Relaxed structures from a DFT study of 3-hexyne adsorbed on Si(100)-(2×1), with one OH and one H on each dimer, and every OH on the same side of the row

They can include metastable forms and reference structures, such as a clean host or a free molecule. Learned potentials proposed many of the starting structures, and made any amorphous part.

A slab (C6H34O4Si56), relaxed in r2SCAN+rVV10 with the first 32 atoms held:
100
Lattice="10.8715 0 0 0 10.8715 0 0 0 35" pbc="T T F"
H 0.806 0.806 5.006
H 6.239 0.804 5
H 1.912 1.912 5.006
H 7.35 1.914 5
H 3.524 3.524 5.006
H 8.957 3.522 5
H 4.63 4.63 5.006
H 10.068 4.632 5
H 0.804 6.239 5
H 6.242 6.242 5.006
H 7.348 7.348 5.006
H 1.914 7.35 5
H 3.522 8.957 5
H 8.959 8.959 5.006
H 4.632 10.068 5
H 10.066 10.066 5.006
Si 0 0 5.928
Si 5.436 0 5.928
Si 2.718 2.718 5.928
Si 8.154 2.718 5.928
Si 0 5.436 5.928
Si 5.436 5.436 5.928
Si 2.718 8.154 5.928
Si 8.154 8.154 5.928
Si 4.077 1.359 7.287
Si 9.513 1.359 7.287
Si 1.359 4.077 7.287
Si 6.795 4.077 7.287
Si 4.077 6.795 7.287
Si 9.513 6.795 7.287
Si 1.359 9.513 7.287
Si 6.795 9.513 7.287
Si 8.129 0.024 8.642
Si 5.447 2.703 8.648
Si 10.85 2.742 8.644
Si 8.177 5.417 8.643
Si 2.696 5.457 8.648
Si 0.028 8.122 8.639
Si 5.414 8.177 8.644
Si 2.743 10.853 8.643
Si 1.368 1.368 9.92
Si 4.067 4.081 9.944
Si 6.795 6.796 9.923
Si 9.513 9.502 9.903
Si 6.787 1.363 10.073
Si 9.517 4.084 10.079
Si 1.361 6.788 10.088
Si 4.078 9.514 10.079
Si 8.168 8.147 11.237
Si 0.022 10.843 11.204
Si 2.707 2.72 11.275
Si 5.448 5.434 11.252
Si 5.436 0.002 11.477
Si 8.15 2.723 11.46
Si 0.009 5.425 11.495
Si 2.729 8.146 11.478
Si 9.586 1.264 12.645
Si 4.01 1.425 12.741
Si 6.735 4.143 12.738
Si 4.162 6.729 12.736
Si 9.447 6.86 12.73
Si 6.873 9.442 12.711
Si 1.296 9.573 12.715
Si 1.417 4.003 12.789
Si 2.207 0.496 13.936
Si 0.445 2.166 13.941
Si 4.935 3.221 13.948
Si 7.651 5.946 13.947
Si 10.368 8.665 13.927
Si 8.664 10.385 13.918
Si 3.239 4.956 13.976
Si 5.945 7.671 13.962
H 2.567 0.104 15.334
H 5.309 2.851 15.35
H 8.028 5.579 15.348
H 10.738 8.313 15.333
O 10.626 2.391 15.439
O 2.911 5.527 15.491
O 5.503 8.142 15.492
O 8.205 10.85 15.452
H 8.736 0.697 15.816
H 6.044 8.838 15.875
H 0.268 2.867 16.115
H 2.536 4.912 16.14
H 10.798 5.692 16.214
H 3.128 2.106 16.862
C 0.088 5.537 17.288
H 1.059 0.777 17.42
H 1.618 7.065 17.436
C 0.952 4.379 17.473
C 1.711 3.447 17.616
H 9.976 5.318 17.715
C 2.575 2.287 17.791
H 10.851 7.64 17.771
C 0.671 6.809 17.911
C 1.796 1.028 18.184
H 2.478 0.184 18.29
H 3.327 2.519 18.55
H 0.841 6.672 18.979
H 1.274 1.177 19.129

A slab (C6H34O4Si56), relaxed in r2SCAN+rVV10 with the first 32 atoms held:
100
Lattice="10.8715 0 0 0 10.8715 0 0 0 35" pbc="T T F"
H 0.806 0.806 5.006
H 6.239 0.804 5
H 1.912 1.912 5.006
H 7.35 1.914 5
H 3.524 3.524 5.006
H 8.957 3.522 5
H 4.63 4.63 5.006
H 10.068 4.632 5
H 0.804 6.239 5
H 6.242 6.242 5.006
H 7.348 7.348 5.006
H 1.914 7.35 5
H 3.522 8.957 5
H 8.959 8.959 5.006
H 4.632 10.068 5
H 10.066 10.066 5.006
Si 0 0 5.928
Si 5.436 0 5.928
Si 2.718 2.718 5.928
Si 8.154 2.718 5.928
Si 0 5.436 5.928
Si 5.436 5.436 5.928
Si 2.718 8.154 5.928
Si 8.154 8.154 5.928
Si 4.077 1.359 7.287
Si 9.513 1.359 7.287
Si 1.359 4.077 7.287
Si 6.795 4.077 7.287
Si 4.077 6.795 7.287
Si 9.513 6.795 7.287
Si 1.359 9.513 7.287
Si 6.795 9.513 7.287
Si 8.134 0.024 8.644
Si 5.461 2.704 8.644
Si 10.847 2.74 8.642
Si 8.168 5.412 8.645
Si 2.696 5.462 8.645
Si 0.029 8.136 8.644
Si 5.411 8.175 8.644
Si 2.736 10.842 8.643
Si 1.349 1.348 9.917
Si 4.086 4.091 9.925
Si 6.78 6.786 9.926
Si 9.524 9.521 9.922
Si 6.801 1.368 10.076
Si 9.509 4.076 10.077
Si 1.367 6.803 10.084
Si 4.069 9.502 10.081
Si 2.74 2.692 11.204
Si 8.181 8.127 11.21
Si -0.001 0.004 11.269
Si 5.421 5.449 11.283
Si 5.439 10.868 11.45
Si 8.159 2.719 11.489
Si 0.004 5.435 11.461
Si 2.726 8.145 11.508
Si 6.875 9.423 12.648
Si 4.016 1.416 12.707
Si 1.444 3.985 12.653
Si 6.731 4.151 12.736
Si 9.449 6.853 12.724
Si 1.294 9.582 12.747
Si 9.579 1.299 12.771
Si 4.132 6.724 12.817
Si 2.224 0.515 13.938
Si 0.528 2.245 13.948
Si 4.939 3.203 13.924
Si 10.357 8.656 13.935
Si 8.62 10.339 13.922
Si 3.178 4.87 13.967
Si 7.654 5.946 13.951
Si 5.968 7.689 13.957
H 2.614 0.176 15.341
H 5.316 2.786 15.308
H 10.681 8.293 15.347
H 8.032 5.583 15.35
O 7.994 10.625 15.449
O 0.133 2.744 15.484
O 2.504 5.063 15.471
O 5.612 8.255 15.48
H 0.687 3.465 15.809
H 2.821 7.964 15.791
H 6.206 8.956 15.775
H 8.543 0.269 16.047
H 3.068 5.383 16.202
C 2.399 8.097 16.789
H 1.56 7.41 16.898
H 2.023 9.118 16.863
H 3.302 2.972 16.97
H 5.656 3.827 17.271
H 4.304 8.525 17.7
C 3.808 2.918 17.934
C 4.385 5.35 17.929
C 3.963 6.482 17.88
C 3.462 7.847 17.861
H 4.248 1.925 18.032
C 4.896 3.992 18.041
H 3.06 3.047 18.716
H 3.049 8.078 18.849
H 5.412 3.897 19.002

A slab (C6H34O4Si56), relaxed in r2SCAN+rVV10 with the first 32 atoms held:
100
Lattice="10.8715 0 0 0 10.8715 0 0 0 35" pbc="T T F"
H 0.806 0.806 5.006
H 6.239 0.804 5
H 1.912 1.912 5.006
H 7.35 1.914 5
H 3.524 3.524 5.006
H 8.957 3.522 5
H 4.63 4.63 5.006
H 10.068 4.632 5
H 0.804 6.239 5
H 6.242 6.242 5.006
H 7.348 7.348 5.006
H 1.914 7.35 5
H 3.522 8.957 5
H 8.959 8.959 5.006
H 4.632 10.068 5
H 10.066 10.066 5.006
Si 0 0 5.928
Si 5.436 0 5.928
Si 2.718 2.718 5.928
Si 8.154 2.718 5.928
Si 0 5.436 5.928
Si 5.436 5.436 5.928
Si 2.718 8.154 5.928
Si 8.154 8.154 5.928
Si 4.077 1.359 7.287
Si 9.513 1.359 7.287
Si 1.359 4.077 7.287
Si 6.795 4.077 7.287
Si 4.077 6.795 7.287
Si 9.513 6.795 7.287
Si 1.359 9.513 7.287
Si 6.795 9.513 7.287
Si 8.142 0.019 8.643
Si 5.449 2.699 8.642
Si 10.847 2.742 8.645
Si 2.699 5.449 8.642
Si 8.181 5.412 8.644
Si 0.016 8.138 8.646
Si 5.413 8.177 8.642
Si 2.738 10.854 8.645
Si 1.356 1.364 9.926
Si 4.063 4.063 9.94
Si 6.797 6.793 9.915
Si 9.523 9.525 9.946
Si 6.8 1.364 10.056
Si 9.514 4.074 10.088
Si 1.352 6.783 10.059
Si 4.078 9.517 10.075
Si 5.453 5.415 11.23
Si 8.155 8.149 11.241
Si 0.027 0.012 11.275
Si 2.702 2.699 11.277
Si 2.709 8.138 11.442
Si 5.453 0.012 11.454
Si 8.145 2.707 11.471
Si 0.014 5.429 11.48
Si 9.56 1.274 12.728
Si 4.04 1.434 12.72
Si 6.732 4.14 12.736
Si 4.145 6.715 12.676
Si 9.444 6.856 12.717
Si 6.85 9.438 12.72
Si 1.307 9.555 12.721
Si 1.433 4.004 12.762
Si 7.639 5.952 13.927
Si 5.912 7.636 13.92
Si 10.369 8.644 13.93
Si 8.64 10.341 13.949
Si 2.694 0.043 14.047
Si 4.937 3.232 13.955
Si 3.233 4.96 13.954
Si 0.042 2.629 14.099
H 3.678 9.954 14.633
O 9.755 3.66 14.725
H 10.063 4.444 15.189
H 10.712 8.257 15.333
H 5.304 2.857 15.355
H 7.962 5.65 15.355
C 1.857 0.832 15.549
O 2.785 5.464 15.477
O 5.373 7.963 15.469
O 8.114 10.691 15.495
C 0.839 1.725 15.567
H 3.358 6.14 15.856
H 8.711 0.351 16.03
H 5.915 8.576 15.975
H 2.167 9.036 16.329
H 3.536 0.227 16.73
H 10.023 2.371 16.737
C 2.446 0.264 16.832
H 0.856 4.236 16.779
C 0.213 2.151 16.888
C 1.934 9.728 17.142
H 0.849 9.728 17.271
C 0.882 3.396 17.476
H 0.263 1.331 17.609
H 2.243 0.924 17.678
H 1.937 3.209 17.683
H 2.39 9.34 18.055
H 0.394 3.704 18.403

A slab (C6H34O4Si56), relaxed in r2SCAN+rVV10 with the first 32 atoms held:
100
Lattice="10.8715 0 0 0 10.8715 0 0 0 35" pbc="T T F"
H 0.806 0.806 5.006
H 6.239 0.804 5
H 1.912 1.912 5.006
H 7.35 1.914 5
H 3.524 3.524 5.006
H 8.957 3.522 5
H 4.63 4.63 5.006
H 10.068 4.632 5
H 0.804 6.239 5
H 6.242 6.242 5.006
H 7.348 7.348 5.006
H 1.914 7.35 5
H 3.522 8.957 5
H 8.959 8.959 5.006
H 4.632 10.068 5
H 10.066 10.066 5.006
Si 0 0 5.928
Si 5.436 0 5.928
Si 2.718 2.718 5.928
Si 8.154 2.718 5.928
Si 0 5.436 5.928
Si 5.436 5.436 5.928
Si 2.718 8.154 5.928
Si 8.154 8.154 5.928
Si 4.077 1.359 7.287
Si 9.513 1.359 7.287
Si 1.359 4.077 7.287
Si 6.795 4.077 7.287
Si 4.077 6.795 7.287
Si 9.513 6.795 7.287
Si 1.359 9.513 7.287
Si 6.795 9.513 7.287
Si 8.131 0.022 8.643
Si 5.455 2.697 8.644
Si 10.859 2.739 8.643
Si 8.171 5.419 8.644
Si 2.692 5.46 8.645
Si 0.024 8.128 8.645
Si 5.418 8.167 8.642
Si 2.736 10.859 8.643
Si 1.37 1.374 9.941
Si 4.069 4.077 9.924
Si 6.785 6.785 9.941
Si 9.508 9.506 9.918
Si 6.795 1.362 10.076
Si 9.526 4.087 10.06
Si 1.357 6.789 10.088
Si 4.074 9.509 10.056
Si 8.161 8.139 11.249
Si 0.006 10.862 11.229
Si 2.735 2.733 11.28
Si 5.425 5.409 11.262
Si 8.171 2.733 11.445
Si 0.001 5.423 11.49
Si 2.73 8.156 11.463
Si 5.429 10.856 11.452
Si 9.576 1.286 12.693
Si 4.011 1.4 12.718
Si 6.753 4.145 12.715
Si 4.156 6.732 12.721
Si 9.446 6.856 12.743
Si 6.861 9.443 12.714
Si 1.288 9.572 12.714
Si 1.421 3.994 12.763
Si 2.212 0.485 13.934
Si 10.352 8.673 13.927
Si 8.647 10.379 13.927
Si 0.478 2.174 13.952
Si 5.399 2.758 14.039
Si 7.646 5.944 13.955
Si 5.933 7.663 13.953
Si 2.798 5.377 14.095
H 6.378 1.783 14.609
O 1.631 6.399 14.718
H 1.921 7.256 15.045
H 2.564 0.101 15.336
H 8.007 5.568 15.357
H 10.689 8.372 15.353
O 10.769 2.465 15.491
C 4.65 3.621 15.55
O 5.409 8.095 15.476
O 8.174 10.765 15.481
C 3.715 4.603 15.571
H 8.716 0.564 15.91
H 5.97 8.726 15.938
H 0.486 2.94 16.086
H 4.96 0.957 16.326
H 6.376 2.999 16.658
H 1.146 4.795 16.688
H 3.103 6.312 16.729
C 5.292 3.058 16.807
C 3.258 5.24 16.873
C 4.77 1.658 17.141
H 3.692 1.676 17.316
C 1.959 4.623 17.398
H 2.084 3.548 17.559
H 4.035 5.159 17.634
H 5.135 3.711 17.667
H 5.258 1.268 18.037
H 1.663 5.072 18.347

A slab (C6H34O4Si56), relaxed in r2SCAN+rVV10 with the first 32 atoms held:
100
Lattice="10.8715 0 0 0 10.8715 0 0 0 35" pbc="T T F"
H 0.806 0.806 5.006
H 6.239 0.804 5
H 1.912 1.912 5.006
H 7.35 1.914 5
H 3.524 3.524 5.006
H 8.957 3.522 5
H 4.63 4.63 5.006
H 10.068 4.632 5
H 0.804 6.239 5
H 6.242 6.242 5.006
H 7.348 7.348 5.006
H 1.914 7.35 5
H 3.522 8.957 5
H 8.959 8.959 5.006
H 4.632 10.068 5
H 10.066 10.066 5.006
Si 0 0 5.928
Si 5.436 0 5.928
Si 2.718 2.718 5.928
Si 8.154 2.718 5.928
Si 0 5.436 5.928
Si 5.436 5.436 5.928
Si 2.718 8.154 5.928
Si 8.154 8.154 5.928
Si 4.077 1.359 7.287
Si 9.513 1.359 7.287
Si 1.359 4.077 7.287
Si 6.795 4.077 7.287
Si 4.077 6.795 7.287
Si 9.513 6.795 7.287
Si 1.359 9.513 7.287
Si 6.795 9.513 7.287
Si 8.133 0.023 8.643
Si 5.456 2.698 8.644
Si 10.858 2.737 8.643
Si 8.167 5.419 8.64
Si 2.693 5.462 8.645
Si 0.025 8.131 8.645
Si 5.417 8.166 8.642
Si 2.735 10.856 8.646
Si 1.371 1.373 9.945
Si 4.074 4.082 9.922
Si 6.785 6.785 9.939
Si 9.515 9.513 9.92
Si 6.795 1.361 10.075
Si 9.515 4.082 10.054
Si 1.36 6.794 10.088
Si 4.07 9.499 10.06
Si 8.165 8.143 11.238
Si 0.011 10.865 11.244
Si 2.738 2.739 11.273
Si 5.43 5.41 11.267
Si 5.426 10.853 11.443
Si 8.17 2.73 11.454
Si 10.858 5.429 11.466
Si 2.733 8.146 11.484
Si 9.573 1.285 12.712
Si 4.019 1.405 12.707
Si 1.398 4.004 12.729
Si 6.758 4.151 12.724
Si 4.162 6.71 12.746
Si 9.451 6.864 12.731
Si 6.86 9.44 12.698
Si 1.297 9.577 12.732
Si 2.221 0.505 13.937
Si 0.483 2.194 13.948
Si 10.356 8.671 13.932
Si 8.639 10.366 13.927
Si 5.405 2.754 14.038
Si 7.661 5.952 13.952
Si 5.945 7.666 13.955
Si 2.77 5.348 14.089
H 6.377 1.774 14.61
O 1.657 6.427 14.718
H 2.007 7.213 15.147
H 2.586 0.147 15.345
H 8.039 5.585 15.351
H 10.674 8.361 15.359
O 10.811 2.534 15.491
C 4.502 3.469 15.54
O 5.454 8.128 15.479
O 8.131 10.721 15.479
C 3.495 4.377 15.552
H 8.665 0.5 15.947
H 6.011 8.792 15.899
H 0.544 3.032 16.049
H 7.152 3.111 16.368
H 1.758 5.066 16.622
H 5.082 1.731 16.663
C 5.032 2.817 16.806
C 2.779 4.744 16.846
H 3.623 6.75 16.955
C 6.434 3.325 17.163
H 6.428 4.405 17.316
H 2.699 3.869 17.496
C 3.483 5.878 17.596
H 4.367 2.991 17.654
H 4.476 5.566 17.923
H 6.793 2.847 18.077
H 2.909 6.182 18.474
